Relaxed structures: Mg3Cu3As4

In Mg3Cu3As4, every As atom was replaced by P, Sb or Bi. Each began in the structure of Mg3Cu3As4, and the atoms and the lattice relaxed within its symmetry.

Mg3Cu3P4 (P-43m), relaxed in PBE (VASP):
{"group": "P-43m", "cell": {"a": 5.661}, "sites": [["Cu", "3c", 0, 0.5, 0.5], ["Mg", "3d", 0, 0, 0.5], ["P", "4e", 0.2834, 0.2834, 0.2834]]}

Mg3Cu3P4 (P-43m), held on the lattice of Mg3Cu3As4, relaxed in PBE (VASP):
{"group": "P-43m", "cell": {"a": 5.887}, "sites": [["Cu", "3c", 0, 0.5, 0.5], ["Mg", "3d", 0, 0, 0.5], ["P", "4e", 0.2807, 0.2807, 0.2807]]}
